Relaxed structures: P63/mmc Mg(0001) on P63/mmc Tm(0001)

9 cells of Mg(0001) on 7 of Tm(0001), with [2-1-10] along [5-4-10]; the film is strained by −0.4% and −0.4% in the plane and +0.3% along its normal. The learned potential PET-MAD placed the film on the substrate, for up to three pairs of terminations. DFT then relaxed up to 6 Å on each side of the interface, with the rest of the substrate held and the rest of the film rigid, and the same atoms of each slab alone.

The interface (Mg45Tm35), relaxed in r2SCAN+rVV10:
80
Lattice="-1.7739 9.2176 0 -7.0957 -6.1451 0 0 0 38.4" pbc="T T F"
Tm -7.095 -2.062 6.812
Tm -3.547 -2.062 6.812
Tm -5.321 1.011 6.812
Tm -1.773 1.011 6.812
Tm -7.095 4.083 6.812
Tm -3.547 4.083 6.812
Tm -1.773 7.156 6.812
Tm -7.095 -4.099 9.598
Tm -5.321 -1.027 9.598
Tm -1.773 -1.027 9.598
Tm -7.095 2.046 9.598
Tm -3.547 2.046 9.598
Tm -5.321 5.118 9.598
Tm -1.773 5.118 9.598
Tm -7.096 -2.048 12.497
Tm -3.548 -2.048 12.497
Tm -5.322 1.024 12.497
Tm -1.774 1.024 12.497
Tm -7.096 4.097 12.497
Tm -3.548 4.097 12.497
Tm -1.774 7.169 12.497
Tm -7.134 -4.094 15.246
Tm -7.105 2.049 15.234
Tm -5.338 5.145 15.245
Tm -1.791 5.129 15.229
Tm -5.329 -1.028 15.261
Tm -1.782 -1.003 15.278
Tm -3.581 2.057 15.266
Tm -7.106 -2.073 17.959
Tm -3.486 -2.111 18.03
Tm -5.393 0.993 18.011
Tm -1.812 1.096 18.037
Tm -7.095 4.105 17.95
Tm -3.551 4.096 17.98
Tm -1.724 7.182 17.98
Mg -6.319 -3.684 20.773
Mg -6.92 -0.487 20.781
Mg -7.438 2.422 20.756
Mg -2.026 3.459 20.77
Mg -5.208 4.568 20.766
Mg -2.903 6.447 20.831
Mg -4.338 1.579 20.911
Mg -4.078 -1.49 21.012
Mg -1.475 0.231 21.005
Mg -7.447 -2.272 23.4
Mg -8.127 0.788 23.402
Mg -5.715 2.823 23.438
Mg -3.346 4.804 23.413
Mg -6.846 -5.366 23.461
Mg -4.517 -3.33 23.46
Mg -2.183 -1.313 23.515
Mg -5.149 -0.188 23.492
Mg -2.692 1.782 23.476
Mg -6.303 -3.669 26.024
Mg -3.937 -1.621 26.024
Mg -6.894 -0.596 26.024
Mg -1.572 0.428 26.024
Mg -4.529 1.452 26.024
Mg -7.485 2.476 26.024
Mg -2.163 3.5 26.024
Mg -5.12 4.525 26.024
Mg -2.755 6.573 26.024
Mg -6.892 -5.377 28.625
Mg -4.527 -3.328 28.625
Mg -7.483 -2.304 28.625
Mg -2.161 -1.28 28.625
Mg -5.118 -0.256 28.625
Mg -8.075 0.768 28.625
Mg -2.753 1.793 28.625
Mg -5.709 2.817 28.625
Mg -3.344 4.865 28.625
Mg -6.301 -3.669 31.248
Mg -3.935 -1.621 31.248
Mg -6.892 -0.597 31.248
Mg -1.57 0.427 31.248
Mg -4.527 1.452 31.248
Mg -7.483 2.476 31.248
Mg -2.161 3.5 31.248
Mg -5.118 4.524 31.248
Mg -2.753 6.572 31.248

The strained slab of P63/mmc Mg(0001) alone (Mg45), relaxed in r2SCAN+rVV10:
45
Lattice="-1.7739 9.2176 0 -7.0957 -6.1451 0 0 0 24" pbc="T T F"
Mg -6.291 -3.666 6.779
Mg -3.926 -1.62 6.781
Mg -6.881 -0.593 6.78
Mg -1.559 0.432 6.777
Mg -4.515 1.454 6.78
Mg -7.473 2.479 6.779
Mg -2.152 3.504 6.78
Mg -5.108 4.527 6.784
Mg -2.743 6.577 6.78
Mg -6.884 -5.371 9.4
Mg -4.516 -3.321 9.403
Mg -7.471 -2.296 9.402
Mg -2.149 -1.272 9.403
Mg -5.106 -0.249 9.403
Mg -8.062 0.775 9.403
Mg -2.742 1.8 9.402
Mg -5.7 2.824 9.402
Mg -3.333 4.872 9.404
Mg -6.292 -3.666 11.999
Mg -3.927 -1.618 11.999
Mg -6.883 -0.593 11.999
Mg -1.561 0.431 11.999
Mg -4.518 1.455 11.999
Mg -7.474 2.479 11.999
Mg -2.153 3.503 11.999
Mg -5.109 4.527 11.999
Mg -2.744 6.576 11.999
Mg -6.881 -5.374 14.601
Mg -4.516 -3.325 14.601
Mg -7.473 -2.301 14.601
Mg -2.151 -1.277 14.601
Mg -5.107 -0.253 14.601
Mg -8.064 0.771 14.601
Mg -2.742 1.796 14.601
Mg -5.699 2.82 14.601
Mg -3.333 4.868 14.601
Mg -6.29 -3.666 17.223
Mg -3.925 -1.618 17.223
Mg -6.881 -0.594 17.223
Mg -1.559 0.43 17.223
Mg -4.516 1.454 17.223
Mg -7.473 2.479 17.223
Mg -2.151 3.503 17.223
Mg -5.107 4.527 17.223
Mg -2.742 6.575 17.223
